Relaxed structures from a DFT study of Cu on Sc's site at the antiphase boundary on (111) in Al3Sc (Pm-3m); with a shift of 1/2[1-10]

They can include metastable forms, forms that only their symmetry keeps from distorting, and reference structures, such as a clean host or a free molecule. Many lattices were held, and may come from another functional. Learned potentials proposed many of the starting structures, and made any amorphous part.

A periodic cell with the fault and a point defect at one site (90 Al, 1 Cu and 29 Sc atoms), relaxed in r2SCAN:
120
Lattice="8.668 -5.0045 0 0 10.0089 0 -1.3233 -0.764 23.8089" pbc="T T T"
Al 8.596 -3.374 1.208
Sc 5.724 -3.333 1.195
Al 4.272 -0.855 1.21
Al 7.169 -0.852 1.211
Sc 2.803 1.618 1.201
Al 1.396 4.126 1.21
Sc -0.024 6.622 1.195
Al 2.847 6.634 1.211
Al 1.377 9.13 1.208
Al 5.728 1.672 1.263
Al 4.313 4.123 1.263
Al 7.131 4.116 1.279
Al 7.125 -4.272 3.567
Sc 2.829 -1.709 3.553
Al 5.719 -1.711 3.568
Al 1.385 0.799 3.568
Al 4.282 0.811 3.571
Al 7.132 0.867 3.564
Cu 5.436 3.137 3.555
Sc -0.065 3.303 3.553
Al 2.844 3.301 3.571
Al 4.318 5.741 3.564
Al 1.378 5.807 3.568
Al -0.136 8.305 3.567
Al 7.133 2.495 5.849
Al 5.728 4.929 5.849
Al 4.271 -2.557 5.917
Al 7.177 -2.547 5.919
Sc 5.718 -0.073 5.939
Sc -0.026 -0.016 5.94
Al 2.844 -0.035 5.917
Al 1.393 2.479 5.917
Al 4.302 2.483 5.884
Al -0.078 4.976 5.917
Sc 2.797 4.988 5.939
Al 1.383 7.487 5.919
Sc 5.724 -3.369 8.299
Al 1.383 -0.869 8.292
Al 4.293 -0.861 8.288
Al 7.162 -0.865 8.29
Al -0.061 1.631 8.292
Sc 2.831 1.634 8.298
Al 5.72 1.623 8.269
Al 1.401 4.147 8.288
Al 4.266 4.14 8.269
Al 7.184 4.147 8.262
Sc -0.055 6.641 8.299
Al 2.833 6.634 8.29
Sc 5.743 3.315 10.532
Sc 2.854 -1.691 10.564
Sc -0.037 3.316 10.564
Al 1.403 0.809 10.722
Al 7.176 0.807 10.714
Al 4.288 5.809 10.714
Al 7.189 -4.19 10.765
Al 5.746 -1.69 10.768
Al 4.303 0.817 10.766
Al 2.86 3.317 10.766
Al 1.41 5.82 10.768
Al -0.033 8.32 10.765
Al 4.375 -2.481 13.071
Al 0.05 0.028 13.119
Al 2.933 0.022 13.07
Al 5.829 0.027 13.123
Al 1.486 2.528 13.07
Al 7.262 2.529 13.066
Al 0.04 5.028 13.071
Al 2.939 5.033 13.123
Al 5.822 5.023 13.066
Sc 7.268 -2.479 13.271
Sc 4.38 2.528 13.274
Sc 1.487 7.532 13.271
Al 1.508 -0.792 15.548
Sc 4.394 -0.799 15.54
Al 7.287 -0.792 15.547
Al 0.069 1.701 15.548
Al 5.846 1.701 15.549
Sc 1.506 4.203 15.54
Al 4.397 4.211 15.549
Sc 7.282 4.203 15.54
Al 2.958 6.706 15.547
Al 5.826 -3.31 15.55
Al 2.938 1.695 15.551
Al 0.047 6.699 15.55
Al 7.287 -4.134 17.922
Al 2.944 -1.637 17.917
Al 5.842 -1.633 17.921
Sc 1.508 0.87 17.908
Al 4.398 0.871 17.928
Sc 7.288 0.87 17.906
Al 0.055 3.366 17.917
Al 2.954 3.372 17.928
Al 5.833 3.367 17.925
Al 1.508 5.875 17.921
Sc 4.398 5.875 17.906
Al 0.064 8.376 17.922
Al 4.4 -2.46 20.278
Sc 7.29 -2.464 20.297
Al 0.063 0.035 20.282
Al 2.957 0.036 20.284
Al 5.841 0.035 20.286
Al 1.51 2.541 20.284
Sc 4.399 2.539 20.328
Al 7.29 2.542 20.283
Al 0.07 5.039 20.278
Al 2.952 5.04 20.286
Al 5.847 5.04 20.283
Sc 1.512 7.544 20.297
Al 5.846 -3.299 22.65
Al 7.288 -0.8 22.65
Al 0.067 6.711 22.65
Al 2.952 6.71 22.65
Al 1.51 -0.8 22.652
Sc 4.399 -0.796 22.657
Al 0.063 1.706 22.652
Al 2.952 1.703 22.675
Al 5.847 1.704 22.674
Sc 1.511 4.206 22.657
Al 4.4 4.21 22.674
Sc 7.288 4.207 22.654

A periodic cell with the fault and a point defect at one site (90 Al, 1 Cu and 29 Sc atoms), relaxed in r2SCAN:
120
Lattice="8.668 -5.0045 0 0 10.0089 0 -1.3233 -0.764 23.8089" pbc="T T T"
Cu 2.502 1.443 0.894
Sc 5.717 -3.368 1.202
Al 1.399 -0.86 1.209
Al 7.166 -0.867 1.201
Al 4.232 -0.794 1.205
Al -0.044 1.64 1.209
Al 5.642 1.638 1.211
Al 1.429 4.061 1.205
Al 4.241 4.066 1.211
Al 7.162 4.134 1.207
Sc -0.057 6.633 1.202
Al 2.833 6.638 1.201
Al 1.434 0.827 3.493
Al 4.24 0.831 3.504
Al 2.84 3.255 3.504
Al 7.174 -4.192 3.565
Sc 2.833 -1.737 3.558
Al 5.705 -1.7 3.567
Al 7.16 0.812 3.563
Sc -0.087 3.32 3.558
Sc 5.752 3.32 3.561
Al 1.382 5.789 3.567
Al 4.284 5.793 3.563
Al -0.043 8.307 3.565
Al 4.282 -2.532 5.925
Al 7.178 -2.531 5.929
Sc -0.054 -0.032 5.935
Al 2.837 -0.038 5.902
Sc 5.726 -0.032 5.942
Al 1.387 2.474 5.902
Al 4.295 2.479 5.911
Al 7.17 2.469 5.928
Al -0.051 4.973 5.925
Sc 2.837 4.973 5.942
Al 5.724 4.973 5.928
Al 1.398 7.48 5.929
Sc 5.727 -3.367 8.306
Al 1.387 -0.864 8.295
Al 4.296 -0.857 8.295
Al 7.164 -0.864 8.303
Al -0.054 1.632 8.295
Sc 2.84 1.639 8.269
Al 5.725 1.632 8.297
Al 1.406 4.147 8.295
Al 4.276 4.141 8.297
Al 7.188 4.149 8.301
Sc -0.051 6.642 8.306
Al 2.834 6.634 8.303
Sc 2.855 -1.691 10.575
Sc -0.036 3.316 10.575
Sc 5.745 3.316 10.575
Al 1.401 0.808 10.706
Al 7.177 0.807 10.724
Al 4.289 5.81 10.724
Al 7.192 -4.189 10.774
Al 5.748 -1.691 10.775
Al 4.299 0.818 10.766
Al 2.859 3.313 10.766
Al 1.41 5.822 10.775
Al -0.03 8.321 10.774
Al 4.372 -2.48 13.078
Al 0.052 0.029 13.126
Al 2.928 0.019 13.073
Al 5.829 0.027 13.129
Al 1.482 2.525 13.073
Al 7.262 2.525 13.078
Al 0.04 5.024 13.078
Al 2.939 5.033 13.129
Al 5.819 5.025 13.078
Sc 7.266 -2.48 13.279
Sc 4.374 2.524 13.276
Sc 1.486 7.531 13.279
Sc 4.392 -0.802 15.543
Sc 1.502 4.203 15.543
Sc 7.282 4.203 15.545
Al 5.824 -3.312 15.555
Al 1.506 -0.794 15.557
Al 7.284 -0.793 15.552
Al 0.066 1.7 15.557
Al 2.935 1.694 15.561
Al 5.844 1.7 15.553
Al 4.395 4.21 15.553
Al 0.045 6.698 15.555
Al 2.956 6.703 15.552
Al 7.281 -4.137 17.926
Al 2.94 -1.641 17.921
Al 5.839 -1.635 17.923
Sc 1.503 0.867 17.935
Al 4.394 0.869 17.927
Sc 7.284 0.867 17.913
Al 0.05 3.365 17.921
Al 2.95 3.369 17.927
Al 5.828 3.364 17.921
Al 1.505 5.873 17.923
Sc 4.393 5.873 17.913
Al 0.058 8.373 17.926
Al 4.395 -2.466 20.284
Sc 7.283 -2.467 20.299
Al 0.052 0.029 20.297
Al 2.956 0.032 20.3
Al 5.838 0.035 20.29
Al 1.506 2.543 20.3
Sc 4.392 2.535 20.305
Al 7.282 2.538 20.286
Al 0.063 5.037 20.284
Al 2.951 5.037 20.29
Al 5.84 5.036 20.286
Sc 1.506 7.539 20.299
Sc 4.422 -0.814 22.649
Sc 1.507 4.235 22.649
Al 5.842 -3.311 22.653
Al 1.512 -0.8 22.659
Al 7.296 -0.805 22.658
Al 0.064 1.707 22.659
Al 2.909 1.678 22.722
Al 5.825 1.695 22.66
Al 4.381 4.196 22.66
Sc 7.26 4.191 22.653
Al 0.054 6.713 22.653
Al 2.952 6.72 22.658
